Relaxed point defects in MoSeS (P-3m1)

Each is one defect in a periodic cell, named by the atoms that it adds and removes. Nearby atoms may have rearranged, and its site needn't be the most stable one. Unless it was free, the lattice is the bulk crystal's, which may come from another functional.

Mn in place of one Mo atom (MnMo17S18Se18, charge -1, atomic moments summing to 2.2 μB), relaxed in HSE06:
54
Lattice="9.7245 0 0 4.8622 8.4216 0 0 0 12.8705" pbc="T T T"
S 9.769 7.513 1.545
S 3.309 1.918 1.579
S 6.578 1.904 1.595
S 9.79 1.926 1.61
S 4.926 4.689 1.567
S 11.394 4.733 1.556
S 8.166 4.754 1.56
S 13.036 7.522 1.619
S 6.449 7.574 1.658
Mo 3.343 0.05 3.071
Mo 6.488 0.005 3.068
Mn 9.691 0.116 3.05
Mo 4.936 2.831 3.071
Mo 1.722 2.893 3.074
Mo 8.18 2.921 3.07
Mo 3.302 5.58 3.071
Mo 6.525 5.602 3.069
Mo 9.774 5.67 3.078
Se 3.314 1.914 4.734
Se 6.579 1.903 4.721
Se 9.791 1.93 4.703
Se 4.93 4.689 4.742
Se 13.036 7.518 4.688
Se 6.454 7.571 4.667
Se 11.401 4.733 4.764
Se 8.159 4.758 4.756
Se 9.764 7.519 4.772
Se 1.57 0.891 8.127
Se 4.812 0.892 8.129
Se 8.053 0.89 8.127
Se 3.191 3.698 8.129
Se 6.432 3.698 8.129
Se 9.673 3.698 8.128
Se 4.811 6.505 8.128
Se 8.051 6.507 8.129
Se 11.295 6.507 8.129
Mo 4.814 2.765 9.796
Mo 8.056 2.763 9.795
Mo 11.297 2.764 9.795
Mo 6.434 5.572 9.796
Mo 9.675 5.574 9.796
Mo 12.918 5.572 9.796
Mo 8.055 8.381 9.795
Mo 11.297 8.38 9.796
Mo 14.539 8.379 9.795
S 1.57 0.89 11.293
S 4.812 0.891 11.294
S 8.054 0.889 11.293
S 3.19 3.697 11.293
S 6.433 3.697 11.293
S 9.673 3.697 11.292
S 4.812 6.505 11.294
S 8.051 6.507 11.294
S 11.295 6.506 11.295

Mn in place of one Mo atom (MnMo17S18Se18, charge -2, atomic moments summing to 3.1 μB), loosely relaxed in HSE06:
54
Lattice="9.7245 0 0 4.8622 8.4216 0 0 0 12.8705" pbc="T T T"
S 9.785 7.519 1.546
S 3.288 1.914 1.587
S 6.543 1.925 1.584
S 9.778 1.871 1.645
S 4.925 4.718 1.582
S 8.175 4.732 1.572
S 11.39 4.732 1.551
S 6.496 7.552 1.643
S 13.066 7.556 1.641
Mn 0.059 0.05 3.043
Mo 3.351 0.043 3.078
Mo 6.48 0.057 3.075
Mo 4.915 2.848 3.072
Mo 1.698 2.897 3.08
Mo 8.133 2.89 3.078
Mo 3.28 5.6 3.072
Mo 6.558 5.612 3.074
Mo 9.784 5.662 3.08
Se 3.299 1.918 4.732
Se 6.54 1.924 4.732
Se 9.78 1.897 4.708
Se 4.925 4.719 4.73
Se 6.518 7.541 4.698
Se 13.055 7.548 4.683
Se 8.174 4.735 4.751
Se 11.398 4.736 4.768
Se 9.787 7.523 4.773
Se 1.565 0.891 8.121
Se 4.806 0.891 8.124
Se 8.047 0.89 8.121
Se 3.186 3.698 8.124
Se 6.428 3.698 8.123
Se 9.67 3.698 8.122
Se 4.806 6.506 8.122
Se 8.047 6.506 8.123
Se 11.29 6.505 8.123
Mo 4.812 2.766 9.791
Mo 8.053 2.765 9.79
Mo 11.294 2.765 9.791
Mo 6.431 5.574 9.791
Mo 9.674 5.575 9.793
Mo 12.915 5.574 9.791
Mo 8.051 8.38 9.791
Mo 11.294 8.38 9.791
Mo 14.535 8.381 9.79
S 1.566 0.891 11.29
S 4.809 0.891 11.29
S 8.05 0.891 11.29
S 3.188 3.698 11.29
S 6.431 3.698 11.289
S 9.67 3.697 11.289
S 4.808 6.506 11.29
S 8.047 6.507 11.292
S 11.293 6.508 11.292

Fe in place of one Mo atom (FeMo17S18Se18, charge -2, atomic moments summing to 3.8 μB), loosely relaxed in r2SCAN+rVV10:
54
Lattice="9.7245 0 0 4.8622 8.4216 0 0 0 12.8705" pbc="T T T"
S 8.152 4.713 1.549
S 11.374 4.715 1.533
S 9.771 7.5 1.525
S 3.256 1.889 1.561
S 6.528 1.9 1.561
S 9.752 1.885 1.61
S 4.902 4.691 1.557
S 6.492 7.515 1.6
S 13.051 7.532 1.613
Fe 4.878 8.361 3.05
Mo 3.312 0.008 3.068
Mo 6.477 0.028 3.075
Mo 4.892 2.821 3.072
Mo 8.129 2.866 3.078
Mo 11.379 2.87 3.076
Mo 3.263 5.592 3.07
Mo 6.536 5.599 3.073
Mo 9.765 5.646 3.079
Se 6.486 7.512 4.72
Se 13.057 7.539 4.701
Se 3.262 1.888 4.752
Se 6.524 1.901 4.758
Se 9.752 1.899 4.766
Se 4.903 4.69 4.759
Se 8.147 4.715 4.774
Se 11.381 4.718 4.787
Se 9.763 7.504 4.794
Se 1.587 0.916 8.096
Se 4.829 0.916 8.101
Se 8.07 0.915 8.097
Se 3.208 3.723 8.101
Se 6.451 3.723 8.1
Se 9.692 3.722 8.094
Se 4.829 6.53 8.097
Se 8.07 6.532 8.101
Se 11.314 6.531 8.099
Mo 4.833 2.789 9.794
Mo 8.077 2.79 9.792
Mo 11.311 2.79 9.792
Mo 6.452 5.598 9.793
Mo 9.694 5.595 9.795
Mo 12.936 5.597 9.792
Mo 8.073 8.404 9.793
Mo 11.314 8.404 9.794
Mo 14.556 8.403 9.791
S 1.586 0.915 11.315
S 4.83 0.916 11.316
S 8.073 0.914 11.314
S 3.209 3.721 11.314
S 6.452 3.722 11.314
S 9.692 3.72 11.316
S 4.829 6.529 11.315
S 8.069 6.53 11.316
S 11.315 6.53 11.315

Fe in place of one Mo atom (FeMo17S18Se18, atomic moments summing to 2 μB), relaxed in r2SCAN+rVV10:
54
Lattice="9.7245 0 0 4.8622 8.4216 0 0 0 12.8705" pbc="T T T"
S 3.224 1.87 1.535
S 6.484 1.895 1.519
S 4.878 4.675 1.517
S 8.127 4.699 1.519
S 11.361 4.709 1.521
S 9.755 7.497 1.524
S 9.721 1.829 1.605
S 6.438 7.513 1.604
S 13.122 7.58 1.641
Mo 6.479 0.047 3.046
Mo 4.858 2.809 3.045
Mo 11.339 2.848 3.046
Mo 3.276 5.591 3.044
Mo 6.497 5.567 3.049
Mo 8.13 8.407 3.046
Fe 0.116 0.072 3.052
Mo 8.067 2.851 3.05
Mo 9.745 5.632 3.054
Se 13.112 7.572 4.641
Se 3.23 1.873 4.731
Se 6.481 1.889 4.744
Se 9.721 1.854 4.682
Se 4.872 4.674 4.743
Se 6.458 7.5 4.681
Se 8.128 4.7 4.762
Se 11.369 4.713 4.754
Se 9.76 7.499 4.754
Se 1.603 0.92 8.124
Se 4.844 0.921 8.126
Se 8.085 0.92 8.124
Se 3.225 3.727 8.127
Se 6.466 3.728 8.127
Se 9.708 3.727 8.126
Se 4.845 6.534 8.125
Se 8.087 6.536 8.127
Se 11.33 6.536 8.126
Mo 4.849 2.795 9.818
Mo 8.09 2.794 9.816
Mo 11.332 2.793 9.816
Mo 6.469 5.603 9.817
Mo 9.712 5.603 9.819
Mo 12.953 5.602 9.817
Mo 8.089 8.41 9.817
Mo 11.331 8.41 9.816
Mo 14.572 8.409 9.815
S 1.603 0.919 11.335
S 4.845 0.919 11.335
S 8.087 0.919 11.335
S 3.224 3.726 11.336
S 6.467 3.727 11.334
S 9.709 3.724 11.336
S 4.845 6.534 11.335
S 8.086 6.537 11.338
S 11.331 6.536 11.338

Fe in place of one Mo atom (FeMo17S18Se18, charge +2), relaxed in r2SCAN+rVV10:
54
Lattice="9.7245 0 0 4.8622 8.4216 0 0 0 12.8705" pbc="T T T"
S 3.244 1.882 1.443
S 6.496 1.886 1.443
S 4.873 4.688 1.438
S 8.119 4.7 1.444
S 9.727 1.827 1.519
S 11.354 4.7 1.454
S 6.394 7.542 1.538
S 9.734 7.506 1.461
S 13.091 7.562 1.542
Mo 3.253 5.601 2.948
Mo 3.247 0.015 2.956
Mo 6.485 0.023 2.953
Fe 9.748 0.076 2.994
Mo 4.866 2.816 2.969
Mo 8.099 2.84 2.956
Mo 11.354 2.828 2.956
Mo 6.494 5.59 2.95
Mo 9.734 5.634 2.977
Se 9.726 1.841 4.606
Se 6.41 7.527 4.592
Se 13.073 7.547 4.583
Se 3.24 1.88 4.659
Se 6.499 1.885 4.662
Se 4.873 4.689 4.662
Se 8.121 4.703 4.681
Se 11.356 4.702 4.674
Se 9.734 7.506 4.671
Se 1.613 0.923 8.211
Se 4.854 0.925 8.214
Se 8.096 0.924 8.211
Se 3.234 3.73 8.214
Se 6.475 3.73 8.215
Se 9.716 3.731 8.217
Se 4.855 6.537 8.211
Se 8.097 6.537 8.216
Se 11.336 6.537 8.213
Mo 1.617 2.797 9.91
Mo 4.858 2.799 9.913
Mo 8.1 2.797 9.912
Mo 3.237 5.608 9.91
Mo 6.478 5.606 9.912
Mo 9.721 5.607 9.917
Mo 4.858 8.414 9.907
Mo 8.1 8.413 9.91
Mo 11.343 8.413 9.908
S 1.613 0.922 11.414
S 4.855 0.919 11.415
S 8.095 0.922 11.415
S 3.231 3.732 11.415
S 6.475 3.731 11.415
S 9.717 3.727 11.421
S 4.853 6.538 11.413
S 8.092 6.539 11.422
S 11.342 6.54 11.42

Fe in place of one Mo atom (FeMo17S18Se18, charge -4, atomic moments summing to 3.7 μB), loosely relaxed in r2SCAN+rVV10:
54
Lattice="9.7245 0 0 4.8622 8.4216 0 0 0 12.8705" pbc="T T T"
S 11.379 4.717 1.55
S 9.766 7.507 1.542
S 3.264 1.891 1.582
S 6.528 1.899 1.579
S 9.759 1.915 1.594
S 4.902 4.709 1.583
S 8.152 4.713 1.57
S 6.523 7.507 1.6
S 13.006 7.514 1.602
Fe 0.029 0.024 3.052
Mo 3.319 0.006 3.091
Mo 6.475 0.019 3.087
Mo 4.896 2.83 3.088
Mo 8.136 2.866 3.09
Mo 11.382 2.875 3.09
Mo 3.252 5.604 3.092
Mo 6.544 5.615 3.092
Mo 9.766 5.646 3.095
Se 3.268 1.893 4.767
Se 6.528 1.899 4.767
Se 9.757 1.899 4.785
Se 4.904 4.706 4.771
Se 8.149 4.71 4.781
Se 11.38 4.713 4.799
Se 6.517 7.507 4.782
Se 9.77 7.51 4.802
Se 13.013 7.516 4.778
Se 8.063 6.501 8.045
Se 1.604 0.918 8.097
Se 4.808 0.919 8.103
Se 8.071 0.902 8.085
Se 3.21 3.736 8.086
Se 6.457 3.712 8.08
Se 9.685 3.718 8.082
Se 4.828 6.534 8.078
Se 11.312 6.53 8.078
Mo 4.839 2.837 9.781
Mo 8.076 2.789 9.778
Mo 11.317 2.831 9.778
Mo 6.465 5.583 9.771
Mo 9.665 5.589 9.776
Mo 12.94 5.605 9.779
Mo 8.068 8.3 9.787
Mo 11.306 8.39 9.775
Mo 14.561 8.394 9.776
S 1.603 0.917 11.283
S 4.808 0.918 11.273
S 8.068 0.904 11.293
S 3.207 3.736 11.3
S 6.46 3.721 11.303
S 9.684 3.72 11.299
S 4.841 6.526 11.294
S 8.059 6.486 11.332
S 11.301 6.524 11.293

Fe in place of one Mo atom (FeMo17S18Se18, charge -3, atomic moments summing to 4.6 μB), loosely relaxed in r2SCAN+rVV10:
54
Lattice="9.7245 0 0 4.8622 8.4216 0 0 0 12.8705" pbc="T T T"
S 11.385 4.72 1.544
S 9.772 7.508 1.536
S 3.269 1.892 1.576
S 6.533 1.902 1.573
S 9.763 1.908 1.6
S 4.908 4.71 1.577
S 8.158 4.717 1.561
S 6.519 7.512 1.605
S 13.024 7.523 1.606
Fe 0.028 0.001 3.057
Mo 3.324 0.009 3.086
Mo 6.481 0.024 3.082
Mo 4.902 2.832 3.083
Mo 1.664 2.877 3.084
Mo 8.139 2.871 3.084
Mo 3.261 5.604 3.088
Mo 6.55 5.615 3.087
Mo 9.773 5.648 3.09
Se 3.273 1.895 4.762
Se 6.533 1.903 4.764
Se 9.762 1.899 4.777
Se 4.91 4.705 4.769
Se 8.157 4.714 4.78
Se 11.386 4.715 4.796
Se 6.522 7.509 4.774
Se 9.776 7.51 4.799
Se 13.03 7.524 4.765
Se 1.582 0.91 8.083
Se 4.824 0.909 8.09
Se 8.063 0.909 8.081
Se 3.2 3.72 8.089
Se 6.446 3.717 8.089
Se 9.683 3.715 8.083
Se 4.82 6.528 8.078
Se 8.056 6.527 8.076
Se 11.311 6.527 8.071
Mo 4.827 2.787 9.782
Mo 8.068 2.787 9.783
Mo 11.305 2.787 9.782
Mo 6.449 5.591 9.781
Mo 9.684 5.595 9.783
Mo 12.92 5.594 9.78
Mo 8.065 8.387 9.78
Mo 11.309 8.384 9.781
Mo 14.549 8.397 9.778
S 1.581 0.907 11.303
S 4.824 0.906 11.3
S 8.063 0.905 11.303
S 3.201 3.717 11.302
S 6.445 3.718 11.304
S 9.684 3.717 11.306
S 4.821 6.523 11.302
S 8.06 6.523 11.309
S 11.305 6.522 11.311

Fe in place of one Mo atom (FeMo17S18Se18, charge -1, atomic moments summing to 4.7 μB), loosely relaxed in r2SCAN+rVV10:
54
Lattice="9.7245 0 0 4.8622 8.4216 0 0 0 12.8705" pbc="T T T"
S 3.256 1.891 1.528
S 6.527 1.909 1.527
S 4.908 4.698 1.524
S 8.154 4.716 1.523
S 11.378 4.724 1.507
S 9.778 7.503 1.504
S 9.754 1.894 1.577
S 6.508 7.512 1.571
S 13.047 7.535 1.581
Mo 3.316 0.007 3.023
Mo 6.481 0.04 3.031
Mo 4.888 2.824 3.031
Mo 8.132 2.868 3.036
Mo 11.376 2.877 3.03
Mo 3.271 5.598 3.028
Mo 6.539 5.606 3.034
Mo 9.767 5.646 3.042
Fe 4.853 8.388 2.982
Se 3.26 1.889 4.711
Se 6.523 1.909 4.722
Se 9.753 1.904 4.719
Se 4.906 4.696 4.722
Se 8.151 4.716 4.737
Se 11.384 4.722 4.749
Se 6.502 7.508 4.691
Se 13.066 7.548 4.656
Se 9.769 7.508 4.753
Se 1.585 0.91 8.134
Se 4.826 0.911 8.139
Se 8.067 0.91 8.136
Se 3.206 3.717 8.139
Se 6.448 3.717 8.139
Se 9.689 3.717 8.137
Se 4.826 6.524 8.136
Se 8.068 6.525 8.139
Se 11.311 6.525 8.139
Mo 4.83 2.785 9.832
Mo 8.074 2.784 9.831
Mo 11.311 2.784 9.83
Mo 6.451 5.594 9.832
Mo 9.692 5.591 9.835
Mo 12.934 5.591 9.832
Mo 8.07 8.399 9.832
Mo 11.313 8.4 9.832
Mo 14.554 8.399 9.829
S 3.206 3.716 11.349
S 6.449 3.718 11.348
S 1.583 0.91 11.35
S 4.826 0.911 11.35
S 8.07 0.91 11.35
S 9.691 3.715 11.352
S 4.827 6.526 11.35
S 8.067 6.526 11.353
S 11.312 6.526 11.352

Fe in place of one Mo atom (FeMo17S18Se18, charge +1, atomic moments summing to 1.1 μB), loosely relaxed in r2SCAN+rVV10:
54
Lattice="9.7245 0 0 4.8622 8.4216 0 0 0 12.8705" pbc="T T T"
S 3.245 1.882 1.495
S 6.525 1.886 1.497
S 4.88 4.664 1.477
S 8.124 4.715 1.491
S 11.363 4.717 1.499
S 9.745 7.513 1.505
S 9.738 1.875 1.551
S 6.372 7.553 1.602
S 13.118 7.564 1.6
Mo 3.254 0.014 3.007
Mo 6.503 0.018 3.008
Fe 9.743 0.158 3.038
Mo 4.881 2.801 3.017
Mo 11.356 2.848 3.014
Mo 8.13 2.863 3.017
Mo 3.286 5.582 3.013
Mo 6.476 5.573 3.014
Mo 9.74 5.648 3.027
Se 6.394 7.539 4.626
Se 13.098 7.549 4.627
Se 3.249 1.877 4.705
Se 6.521 1.881 4.708
Se 9.74 1.899 4.678
Se 4.878 4.662 4.722
Se 8.124 4.721 4.734
Se 11.367 4.72 4.726
Se 9.743 7.515 4.719
Se 1.604 0.914 8.16
Se 4.845 0.916 8.162
Se 8.086 0.914 8.16
Se 3.225 3.721 8.163
Se 6.466 3.721 8.164
Se 9.707 3.722 8.163
Se 4.846 6.527 8.161
Se 8.087 6.53 8.163
Se 11.328 6.53 8.162
Mo 4.848 2.79 9.856
Mo 8.091 2.787 9.854
Mo 11.331 2.788 9.852
Mo 6.47 5.597 9.856
Mo 9.711 5.598 9.858
Mo 12.952 5.598 9.854
Mo 8.09 8.405 9.854
Mo 11.331 8.404 9.852
Mo 14.573 8.403 9.851
S 1.604 0.914 11.368
S 4.845 0.913 11.371
S 8.087 0.913 11.368
S 3.222 3.722 11.37
S 6.468 3.721 11.37
S 9.708 3.718 11.372
S 4.845 6.528 11.368
S 8.085 6.532 11.375
S 11.331 6.532 11.374

Fe in place of one Mo atom (FeMo17S18Se18, charge +2), relaxed in HSE06:
54
Lattice="9.7245 0 0 4.8622 8.4216 0 0 0 12.8705" pbc="T T T"
S 9.733 1.839 1.545
S 3.25 1.885 1.475
S 6.502 1.89 1.475
S 4.879 4.692 1.469
S 8.127 4.704 1.476
S 11.359 4.703 1.488
S 9.739 7.512 1.496
S 6.403 7.544 1.566
S 13.096 7.565 1.575
Mo 3.249 0.019 2.964
Mo 6.491 0.027 2.96
Fe 9.757 0.085 2.994
Mo 4.871 2.82 2.976
Mo 8.107 2.843 2.962
Mo 11.357 2.831 2.963
Mo 3.259 5.605 2.952
Mo 6.501 5.595 2.954
Mo 9.74 5.639 2.984
Se 9.731 1.849 4.592
Se 3.246 1.885 4.64
Se 6.506 1.892 4.643
Se 4.881 4.696 4.641
Se 6.414 7.53 4.575
Se 9.741 7.513 4.648
Se 13.082 7.552 4.564
Se 8.127 4.708 4.657
Se 11.364 4.707 4.65
Se 1.606 0.918 8.232
Se 4.847 0.918 8.235
Se 8.089 0.919 8.232
Se 3.227 3.724 8.235
Se 6.468 3.724 8.236
Se 9.709 3.725 8.237
Se 4.848 6.531 8.232
Se 8.09 6.531 8.236
Se 11.329 6.531 8.234
Mo 4.852 2.795 9.906
Mo 8.094 2.793 9.905
Mo 11.335 2.793 9.903
Mo 6.472 5.602 9.905
Mo 9.715 5.602 9.908
Mo 12.956 5.603 9.902
Mo 8.094 8.409 9.903
Mo 11.338 8.408 9.901
Mo 14.577 8.409 9.9
S 1.607 0.917 11.384
S 4.849 0.915 11.385
S 8.089 0.918 11.384
S 3.225 3.728 11.385
S 6.468 3.726 11.385
S 9.711 3.724 11.389
S 4.847 6.534 11.383
S 8.087 6.534 11.389
S 11.335 6.535 11.388

Fe in place of one Mo atom (FeMo17S18Se18, charge +1, atomic moments summing to 1.3 μB), relaxed in HSE06:
54
Lattice="9.7245 0 0 4.8622 8.4216 0 0 0 12.8705" pbc="T T T"
S 3.252 1.892 1.546
S 6.531 1.897 1.549
S 4.886 4.681 1.529
S 8.143 4.73 1.524
S 11.367 4.726 1.538
S 9.756 7.506 1.545
S 9.741 1.914 1.59
S 6.442 7.529 1.628
S 13.075 7.546 1.628
Mo 3.285 0.01 3.035
Mo 6.491 0.021 3.039
Mo 4.89 2.815 3.039
Mo 8.119 2.902 3.041
Mo 11.373 2.876 3.037
Mo 3.279 5.586 3.041
Mo 6.506 5.575 3.042
Fe 9.754 0.13 3.05
Mo 9.749 5.65 3.055
Se 6.451 7.522 4.643
Se 13.068 7.536 4.641
Se 3.259 1.89 4.701
Se 6.523 1.897 4.706
Se 9.743 1.932 4.679
Se 4.886 4.675 4.719
Se 8.135 4.732 4.747
Se 11.373 4.723 4.736
Se 9.753 7.512 4.732
Se 1.595 0.907 8.16
Se 4.836 0.909 8.163
Se 8.077 0.907 8.161
Se 3.216 3.716 8.164
Se 6.457 3.715 8.164
Se 9.699 3.716 8.163
Se 4.837 6.521 8.163
Se 8.078 6.524 8.164
Se 11.32 6.523 8.163
Mo 4.839 2.783 9.83
Mo 8.081 2.781 9.828
Mo 11.323 2.781 9.827
Mo 6.461 5.59 9.83
Mo 9.702 5.591 9.831
Mo 12.943 5.591 9.83
Mo 8.08 8.399 9.829
Mo 11.322 8.398 9.828
Mo 14.564 8.397 9.827
S 1.594 0.908 11.322
S 4.836 0.908 11.325
S 8.078 0.907 11.322
S 3.214 3.715 11.324
S 6.458 3.714 11.323
S 9.699 3.713 11.322
S 4.837 6.523 11.323
S 8.077 6.525 11.326
S 11.32 6.525 11.327

Fe in place of one Mo atom (FeMo17S18Se18, atomic moments summing to 2.2 μB), relaxed in HSE06:
54
Lattice="9.7245 0 0 4.8622 8.4216 0 0 0 12.8705" pbc="T T T"
S 8.145 4.711 1.544
S 3.238 1.88 1.569
S 6.498 1.897 1.558
S 9.732 1.875 1.63
S 4.886 4.688 1.555
S 11.365 4.721 1.55
S 6.477 7.502 1.63
S 9.764 7.498 1.553
S 13.086 7.561 1.656
Mo 6.477 0.047 3.06
Fe 0.103 0.069 3.065
Mo 4.876 2.821 3.057
Mo 8.082 2.879 3.061
Mo 11.354 2.874 3.055
Mo 3.274 5.59 3.058
Mo 6.524 5.566 3.06
Mo 9.755 5.64 3.067
Mo 8.155 8.41 3.054
Se 13.082 7.557 4.639
Se 3.245 1.882 4.712
Se 6.495 1.896 4.729
Se 9.733 1.892 4.674
Se 4.884 4.685 4.729
Se 11.373 4.719 4.749
Se 6.491 7.495 4.672
Se 9.763 7.503 4.748
Se 8.143 4.71 4.756
Se 1.594 0.912 8.137
Se 4.835 0.914 8.139
Se 8.076 0.912 8.138
Se 3.216 3.72 8.14
Se 6.457 3.72 8.141
Se 9.699 3.719 8.14
Se 4.835 6.526 8.139
Se 8.077 6.528 8.141
Se 11.32 6.528 8.14
Mo 4.839 2.787 9.806
Mo 8.081 2.786 9.805
Mo 11.323 2.785 9.804
Mo 6.46 5.596 9.806
Mo 9.702 5.595 9.807
Mo 12.943 5.594 9.806
Mo 8.08 8.403 9.805
Mo 11.322 8.402 9.805
Mo 14.563 8.401 9.804
S 1.594 0.912 11.301
S 4.835 0.912 11.302
S 8.078 0.912 11.301
S 3.215 3.718 11.302
S 6.458 3.72 11.301
S 9.7 3.717 11.301
S 4.836 6.527 11.302
S 8.077 6.529 11.304
S 11.321 6.528 11.304

Fe in place of one Mo atom (FeMo17S18Se18, charge -1, atomic moments summing to 3.1 μB), loosely relaxed in HSE06:
54
Lattice="9.7245 0 0 4.8622 8.4216 0 0 0 12.8705" pbc="T T T"
S 3.283 1.903 1.572
S 6.532 1.909 1.569
S 4.912 4.71 1.567
S 8.168 4.72 1.557
S 11.379 4.716 1.551
S 9.771 7.51 1.551
S 9.765 1.831 1.666
S 6.466 7.546 1.66
S 13.078 7.555 1.657
Fe 0.053 0.034 3.065
Mo 3.327 0.039 3.073
Mo 6.482 0.044 3.069
Mo 4.909 2.839 3.065
Mo 1.691 2.871 3.073
Mo 8.121 2.878 3.069
Mo 3.272 5.598 3.065
Mo 6.549 5.599 3.065
Mo 9.771 5.647 3.074
Se 3.293 1.908 4.729
Se 6.53 1.91 4.728
Se 9.767 1.87 4.681
Se 4.913 4.709 4.725
Se 6.492 7.534 4.67
Se 13.064 7.546 4.653
Se 8.165 4.721 4.751
Se 11.387 4.719 4.757
Se 9.773 7.511 4.76
Se 1.576 0.904 8.129
Se 4.817 0.905 8.131
Se 8.058 0.903 8.129
Se 3.197 3.711 8.131
Se 6.437 3.711 8.131
Se 9.68 3.711 8.13
Se 4.816 6.518 8.129
Se 8.058 6.52 8.131
Se 11.301 6.519 8.131
Mo 4.821 2.779 9.797
Mo 8.062 2.778 9.795
Mo 11.304 2.777 9.795
Mo 6.441 5.587 9.796
Mo 9.683 5.586 9.798
Mo 12.925 5.586 9.797
Mo 8.061 8.394 9.796
Mo 11.304 8.393 9.796
Mo 14.545 8.393 9.794
S 1.575 0.904 11.295
S 4.818 0.904 11.295
S 8.06 0.903 11.295
S 3.197 3.711 11.295
S 6.44 3.711 11.294
S 9.681 3.708 11.295
S 4.818 6.519 11.295
S 8.058 6.52 11.297
S 11.302 6.52 11.297

Fe in place of one Mo atom (FeMo17S18Se18, charge -2, atomic moments summing to 3.8 μB), loosely relaxed in HSE06:
54
Lattice="9.7245 0 0 4.8622 8.4216 0 0 0 12.8705" pbc="T T T"
S 3.252 1.886 1.598
S 6.525 1.905 1.589
S 9.757 1.958 1.595
S 4.906 4.703 1.592
S 8.158 4.717 1.579
S 11.387 4.733 1.565
S 6.563 7.474 1.588
S 9.784 7.509 1.569
S 13.008 7.511 1.597
Fe 0.051 0.005 3.041
Mo 6.493 0.036 3.078
Mo 4.892 2.828 3.076
Mo 8.126 2.878 3.082
Mo 11.359 2.896 3.072
Mo 3.271 5.607 3.081
Mo 6.549 5.602 3.082
Mo 9.778 5.649 3.085
Mo 8.179 8.404 3.072
Se 3.252 1.886 4.721
Se 6.523 1.902 4.738
Se 9.754 1.941 4.745
Se 4.905 4.703 4.738
Se 6.552 7.48 4.75
Se 8.157 4.717 4.755
Se 11.393 4.727 4.762
Se 9.786 7.514 4.757
Se 13.018 7.514 4.754
Se 1.58 0.909 8.117
Se 4.822 0.909 8.12
Se 8.063 0.909 8.117
Se 3.201 3.715 8.12
Se 6.445 3.716 8.121
Se 9.685 3.716 8.119
Se 4.821 6.523 8.118
Se 8.064 6.524 8.119
Se 11.305 6.524 8.118
Mo 4.826 2.783 9.789
Mo 8.068 2.782 9.789
Mo 11.306 2.782 9.788
Mo 6.446 5.591 9.788
Mo 9.687 5.59 9.791
Mo 12.927 5.59 9.787
Mo 8.064 8.395 9.788
Mo 11.308 8.396 9.787
Mo 14.548 8.397 9.786
S 1.579 0.906 11.288
S 4.822 0.908 11.287
S 8.064 0.906 11.288
S 3.201 3.715 11.287
S 6.445 3.716 11.287
S 9.686 3.714 11.29
S 4.822 6.523 11.287
S 8.062 6.524 11.289
S 11.307 6.524 11.289

Fe in place of one Mo atom (FeMo17S18Se18, charge -3, atomic moments summing to 4.7 μB), loosely relaxed in HSE06:
54
Lattice="9.7245 0 0 4.8622 8.4216 0 0 0 12.8705" pbc="T T T"
S 3.276 1.898 1.606
S 6.539 1.908 1.603
S 9.77 1.934 1.609
S 4.915 4.715 1.605
S 8.165 4.723 1.589
S 11.39 4.725 1.57
S 6.546 7.507 1.613
S 9.78 7.512 1.562
S 13.008 7.516 1.615
Fe 0.04 0.016 3.053
Mo 3.336 0.014 3.09
Mo 6.482 0.029 3.088
Mo 4.907 2.837 3.087
Mo 1.673 2.887 3.089
Mo 8.142 2.878 3.089
Mo 3.264 5.606 3.091
Mo 6.557 5.617 3.091
Mo 9.778 5.653 3.092
Se 3.28 1.901 4.738
Se 6.54 1.909 4.74
Se 4.918 4.714 4.744
Se 9.769 1.918 4.759
Se 8.165 4.72 4.756
Se 11.392 4.722 4.772
Se 6.543 7.508 4.761
Se 9.782 7.515 4.776
Se 13.018 7.519 4.755
Se 1.572 0.902 8.105
Se 4.815 0.902 8.111
Se 8.056 0.902 8.104
Se 3.192 3.711 8.111
Se 6.438 3.71 8.111
Se 9.677 3.709 8.106
Se 4.812 6.52 8.104
Se 8.052 6.519 8.104
Se 11.3 6.519 8.101
Mo 4.82 2.779 9.779
Mo 8.062 2.777 9.779
Mo 11.299 2.778 9.779
Mo 6.439 5.587 9.778
Mo 9.681 5.587 9.78
Mo 12.919 5.588 9.777
Mo 8.057 8.389 9.778
Mo 11.304 8.388 9.778
Mo 14.543 8.393 9.777
S 1.573 0.901 11.281
S 4.817 0.901 11.277
S 8.058 0.9 11.28
S 3.194 3.711 11.277
S 6.439 3.712 11.278
S 9.678 3.71 11.28
S 4.815 6.518 11.279
S 8.055 6.519 11.28
S 11.3 6.519 11.281
